Relaxed surfaces of Mn2NiCo4SiB2 (P4/mbm)

Miller indices refer to the conventional cell with roughly a = 8.4 Å, c = 2.8 Å. A slab's termination, or an adsorbate's site, needn't be the most stable one. Unless it was free, the lattice is the bulk crystal's, which may come from another functional.

A (110) slab (8 B, 16 Co, 8 Mn, 4 Ni and 4 Si atoms, net moment 44.5 μB), relaxed in r2SCAN with the first 17 atoms held:
40
Lattice="2.8032 0 0 0 11.908 0 0 0 26.8177" pbc="T T F"
Mn 0 2.977 11.396
Co 1.402 7.627 11.362
Co 1.402 10.235 11.362
Si 0 0 12.245
Si 0 5.954 12.245
Co 1.402 1.673 13.128
Co 1.402 4.281 13.128
Mn 0 8.931 13.094
B 0 2.977 13.724
Co 1.402 6.837 13.918
Co 1.402 11.025 13.918
Mn 0 0.849 15.222
Ni 1.402 2.977 15.222
Mn 0 5.105 15.222
B 0 7.433 15.222
Ni 1.402 8.931 15.222
B 0 10.429 15.222
Mn 0 2.977 7.274
Co 1.402 0.813 7.948
Co 1.402 5.141 7.948
B 0 1.428 9.213
B 0 4.526 9.213
Ni 1.402 8.931 9.167
Ni 1.402 2.977 9.297
Mn 0 6.8 9.416
Mn 0 11.062 9.416
Co 1.402 0.902 10.586
Co 1.402 5.052 10.586
B 0 8.931 10.618
Co 1.402 6.846 16.522
Co 1.402 11.016 16.522
B 0 2.977 16.8
Co 1.402 1.652 17.323
Co 1.402 4.302 17.323
Mn 0 8.931 17.321
Si 0 5.986 18.174
Si 0 11.876 18.174
Co 1.402 7.645 19.139
Co 1.402 10.218 19.139
B 0 8.931 19.558

A (110) slab (16 B, 32 Co, 16 Mn, 8 Ni and 8 Si atoms, net moment 86.1 μB), relaxed in r2SCAN:
80
Lattice="5.6064 0 0 0 11.908 0 0 0 26.188" pbc="T T F"
Si 0 0.021 7.308
Si 2.803 5.933 7.308
Mn 0 2.901 8.059
Mn 2.803 3.053 8.059
Co 1.433 7.568 8.081
Co 4.174 7.568 8.081
Co 1.371 10.294 8.081
Co 4.236 10.294 8.081
B 0 8.92 8.479
B 2.803 8.943 8.479
Co 1.425 0.869 8.815
Co 4.182 0.869 8.815
Co 1.378 5.085 8.815
Co 4.228 5.085 8.815
B 0 1.459 10.104
B 2.803 1.47 10.131
Ni 1.402 2.977 10.133
Ni 4.205 2.977 10.133
B 0 4.484 10.131
B 2.803 4.495 10.104
Mn 0 6.809 10.115
Mn 2.803 6.815 10.132
Ni 1.402 8.931 10.086
Ni 4.205 8.931 10.086
Mn 0 11.047 10.132
Mn 2.803 11.053 10.115
Co 1.395 0.889 11.427
Co 4.212 0.889 11.427
Co 1.408 5.065 11.427
Co 4.198 5.065 11.427
B 0 8.931 11.576
B 2.803 8.931 11.576
Co 1.402 7.628 12.195
Co 4.205 7.628 12.195
Co 1.402 10.234 12.195
Co 4.205 10.234 12.195
Mn 0 2.982 12.262
Mn 2.803 2.973 12.262
Si 0 -0.001 13.098
Si 2.803 0.001 13.09
Si 0 5.953 13.09
Si 2.803 5.955 13.098
Mn 0 8.936 13.926
Mn 2.803 8.927 13.926
Co 1.402 1.674 13.993
Co 4.205 1.674 13.993
Co 1.402 4.28 13.993
Co 4.205 4.28 13.993
B 0 2.977 14.612
B 2.803 2.977 14.612
Co 1.395 6.843 14.761
Co 4.212 6.843 14.761
Co 1.408 11.019 14.761
Co 4.198 11.019 14.761
Mn 0 0.855 16.073
Mn 2.803 0.861 16.056
Ni 1.402 2.977 16.102
Ni 4.205 2.977 16.102
Mn 0 5.093 16.056
Mn 2.803 5.099 16.073
B 0 7.413 16.084
B 2.803 7.424 16.057
Ni 1.402 8.931 16.056
Ni 4.205 8.931 16.056
B 0 10.438 16.057
B 2.803 10.449 16.084
Co 1.425 6.823 17.373
Co 4.182 6.823 17.373
Co 1.378 11.039 17.373
Co 4.228 11.039 17.373
B 0 2.966 17.71
B 2.803 2.989 17.71
Co 1.433 1.614 18.107
Co 4.174 1.614 18.107
Co 1.371 4.34 18.107
Co 4.236 4.34 18.107
Mn 0 8.855 18.129
Mn 2.803 9.007 18.129
Si 0 5.975 18.88
Si 2.803 11.887 18.88

A (100) slab (8 B, 16 Co, 8 Mn, 4 Ni and 4 Si atoms, net moment 43.3 μB), relaxed in r2SCAN with the first 18 atoms held:
40
Lattice="2.8032 0 0 0 8.4203 0 0 0 30.6753" pbc="T T F"
Co 1.402 1.807 11.851
Si 0 0 12.41
Ni 1.402 4.21 12.41
Co 1.402 6.613 12.968
B 0 5.27 13.469
Mn 0 2.705 13.914
Co 1.402 0.558 14.217
Co 1.402 4.769 14.812
Mn 0 6.916 15.115
B 0 1.06 15.56
Co 1.402 2.403 16.061
Ni 1.402 0 16.62
Si 0 4.21 16.62
Co 1.402 6.017 17.178
B 0 7.361 17.679
Mn 0 1.505 18.125
Co 1.402 3.652 18.427
Co 1.402 7.862 19.023
B 0 1.183 7.45
Co 1.402 2.48 7.615
Ni 1.402 0.002 8.068
Si 0 4.233 8.264
Co 1.402 6.02 8.761
B 0 7.385 9.195
Mn 0 1.502 9.732
Co 1.402 3.651 10.032
Co 1.402 7.871 10.558
Mn 0 5.72 10.89
B 0 3.15 11.385
Mn 0 5.704 19.304
B 0 3.138 19.759
Co 1.402 1.783 20.251
Ni 1.402 4.194 20.811
Si 0 0.011 20.938
Co 1.402 6.568 21.335
B 0 5.182 21.948
Mn 0 2.665 22.249
Co 1.402 0.597 22.744
Co 1.402 4.713 23.266
Mn 0 6.961 23.348

A (210) slab (12 B, 24 Co, 12 Mn, 6 Ni and 6 Si atoms, net moment 67.9 μB), relaxed in r2SCAN with the first 26 atoms held:
60
Lattice="2.8032 0 0 0 18.8283 0 0 0 25.8489" pbc="T T F"
Mn 0 11.97 10.906
Ni 1.402 5.648 11.042
Co 1.402 9.723 11.025
Si 0 15.063 11.042
Co 1.402 1.574 11.058
Mn 0 18.155 11.178
Mn 0 7.667 11.715
Co 1.402 13.696 12.349
Co 1.402 16.37 12.408
B 0 5.175 12.463
B 0 9.875 12.451
Co 1.402 3.749 12.616
Si 0 1.883 12.924
Ni 1.402 11.297 12.924
Co 1.402 0.017 13.233
Co 1.402 6.224 13.44
B 0 12.718 13.398
B 0 17.419 13.386
Co 1.402 8.898 13.5
Mn 0 14.927 14.134
Mn 0 4.439 14.671
Co 1.402 2.192 14.791
Si 0 7.531 14.807
Co 1.402 12.871 14.824
Ni 1.402 16.945 14.807
Mn 0 10.624 14.943
Co 1.402 17.272 7.199
Mn 0 0.75 7.271
Mn 0 15.203 8.068
Co 1.402 2.52 8.616
B 0 17.434 8.605
Co 1.402 4.898 8.689
Co 1.402 11.304 8.787
B 0 12.697 8.753
Ni 1.402 0.016 9.182
Si 0 9.404 9.191
Co 1.402 7.521 9.446
B 0 6.064 9.483
B 0 1.5 9.601
Co 1.402 13.746 9.56
Co 1.402 16.451 9.731
Mn 0 3.623 10.458
Mn 0 0.139 15.499
Co 1.402 6.163 16.091
B 0 2.4 16.181
Co 1.402 8.863 16.17
B 0 16.412 16.269
Co 1.402 15.003 16.379
Si 0 13.132 16.647
Ni 1.402 3.823 16.679
Co 1.402 11.293 17.025
Co 1.402 17.511 17.197
Co 1.402 1.468 17.321
B 0 5.25 17.251
B 0 9.854 17.294
Mn 0 7.447 17.73
Si 0 0.032 18.37
Mn 0 3.176 18.64
Co 1.402 5.457 18.647
Ni 1.402 9.281 18.609

A (310) slab (16 B, 32 Co, 16 Mn, 8 Ni and 8 Si atoms, net moment 91.9 μB), relaxed in r2SCAN with the first 33 atoms held:
80
Lattice="2.8032 0 0 0 26.6272 0 0 0 25.3943" pbc="T T F"
Mn 0 21.874 10.548
Si 0 2.663 10.927
B 0 12.652 10.919
Si 0 15.976 10.927
Co 1.402 17.868 10.886
B 0 19.3 10.936
Co 1.402 14.085 10.969
Mn 0 10.079 11.307
Mn 0 5.705 11.499
B 0 23.956 11.589
Co 1.402 7.946 11.699
Co 1.402 1.125 12.029
Co 1.402 20.2 12.052
Ni 1.402 11.982 12.259
Ni 1.402 25.296 12.259
Co 1.402 3.764 12.465
Co 1.402 22.84 12.489
Co 1.402 16.018 12.819
B 0 0.009 12.929
Mn 0 18.259 13.018
Mn 0 13.886 13.21
Co 1.402 9.879 13.548
B 0 4.664 13.581
Co 1.402 6.097 13.632
Si 0 7.988 13.59
B 0 11.312 13.599
Si 0 21.302 13.59
Mn 0 2.091 13.97
Mn 0 24.344 14.162
B 0 15.967 14.251
Co 1.402 26.585 14.362
Co 1.402 12.212 14.715
Co 1.402 19.764 14.691
Co 1.402 19.546 7.238
Co 1.402 5.333 7.426
Mn 0 7.543 7.742
Mn 0 3.172 7.999
B 0 20.613 8.117
Co 1.402 25.875 8.166
B 0 0.628 8.344
Co 1.402 22.053 8.281
Si 0 23.946 8.296
Si 0 10.609 8.409
B 0 5.298 8.825
Mn 0 18.07 8.767
Mn 0 13.815 8.919
Co 1.402 15.951 8.957
Co 1.402 1.541 9.295
Co 1.402 9.056 9.301
Ni 1.402 6.614 9.605
Ni 1.402 19.994 9.608
Co 1.402 11.813 9.737
Co 1.402 4.193 9.827
Co 1.402 24.005 10.157
B 0 7.959 10.287
Mn 0 26.208 10.363
Ni 1.402 3.971 14.933
Ni 1.402 17.337 14.918
Co 1.402 22.425 15.133
Co 1.402 14.873 15.21
Co 1.402 8.047 15.507
Mn 0 10.232 15.652
B 0 18.676 15.69
Mn 0 5.926 15.76
Co 1.402 1.882 16.228
Si 0 26.616 16.208
Si 0 13.333 16.277
Co 1.402 24.727 16.313
B 0 3.306 16.384
B 0 23.26 16.376
Mn 0 20.797 16.489
Mn 0 16.399 16.754
B 0 7.884 16.995
Co 1.402 18.67 17.1
Co 1.402 4.353 17.345
Co 1.402 11.77 17.331
Ni 1.402 22.514 17.601
Co 1.402 6.654 17.688
Ni 1.402 9.264 17.704
B 0 10.587 17.91

A (211) slab (20 B, 40 Co, 20 Mn, 10 Ni and 10 Si atoms, net moment 107.6 μB), relaxed in r2SCAN with the first 38 atoms held:
100
Lattice="8.8746 0 0 -1.7709 9.9597 0 0 0 25.8082" pbc="T T F"
Ni 1.781 4.262 10.788
Si 6.218 4.262 10.788
Mn 3.651 2.533 10.87
Co 4.381 0.059 10.973
Co 4.061 5.139 11.132
Co 6.305 6.594 11.096
Mn 3.905 7.715 11.19
B 2.344 6.046 11.63
B 6.338 8.524 11.637
Co 1.251 2.136 11.923
Co 1.425 7.808 11.903
Si 0.453 9.952 11.913
Ni 4.89 9.952 11.913
B 5.213 1.419 12.188
B 0.333 3.897 12.196
Mn 7.646 2.228 12.635
Co 5.246 3.35 12.729
Co 7.49 4.805 12.694
Co -1.705 9.885 12.853
Ni 0.896 5.682 13.037
Si 5.333 5.682 13.037
Mn -0.975 7.411 12.956
Mn 2.766 3.953 13.118
Co 3.496 1.479 13.221
Co 5.42 8.014 13.345
Co 3.175 6.559 13.38
Mn 3.02 9.136 13.439
B 1.458 7.467 13.878
B 5.453 9.945 13.886
Si 1.338 1.412 14.161
Ni 5.776 1.412 14.161
Co 0.366 3.556 14.171
Co 0.54 9.228 14.151
B 4.328 2.84 14.437
B -0.552 5.318 14.444
Mn 6.761 3.649 14.884
Co 6.605 6.225 14.942
Co 4.36 4.77 14.977
B -0.758 5.822 7.335
Ni 6.647 7.179 7.498
B 5.266 8.602 7.729
B 2.025 1.181 7.831
Mn -1.129 9.342 8.157
Co 7.052 0.516 8.282
Co 0.34 1.901 8.286
Mn 0.731 4.505 8.445
Si 7.084 2.848 8.54
Co 0.117 6.978 8.504
Mn 4.453 1.018 8.598
Ni 2.655 2.866 8.579
Co 7.175 5.146 8.819
Co 3.566 8.507 8.77
Co 4.926 3.684 8.952
Mn 4.845 6.235 8.98
B 3.214 4.674 9.277
B 7.24 7.103 9.395
Co 2.298 6.419 9.623
Co 2.148 0.727 9.699
Ni 5.814 8.523 9.669
Si 1.363 8.573 9.652
B 1.202 2.503 9.942
B 4.334 9.947 9.916
Mn 8.53 0.787 10.417
Co 6.116 1.923 10.485
Co -0.517 3.385 10.453
Co -0.798 8.458 10.61
Mn -0.107 5.949 10.746
Co 8.057 1.345 15.08
Mn 7.004 8.813 15.237
Ni 0.013 7.097 15.268
Si 4.449 7.099 15.304
Mn 1.904 5.366 15.398
Co 2.614 2.91 15.455
Co 2.283 7.976 15.621
Co 4.541 9.426 15.583
Mn 3.895 0.601 15.675
B 6.334 1.393 16.164
B 0.545 8.869 16.153
Co 1.404 0.69 16.364
Ni 4.901 2.818 16.404
Si 0.444 2.858 16.378
Co -0.525 4.992 16.385
B 7.428 6.792 16.697
B 3.514 4.227 16.787
Mn 5.838 5.053 17.114
Co 3.486 6.176 17.204
Co 5.689 7.607 17.207
Co 7.207 2.744 17.305
Mn 7.951 0.334 17.46
Si 3.534 8.518 17.525
Mn 0.975 6.817 17.609
Ni -0.878 8.557 17.615
Co 1.738 4.307 17.667
Co 5.396 0.841 17.767
Mn 2.941 2.072 17.838
Co 1.377 9.485 17.824
B 1.42 0.402 18.35
Co 0.518 2.125 18.515
Si -0.457 4.276 18.58
Co 7.453 6.371 18.563
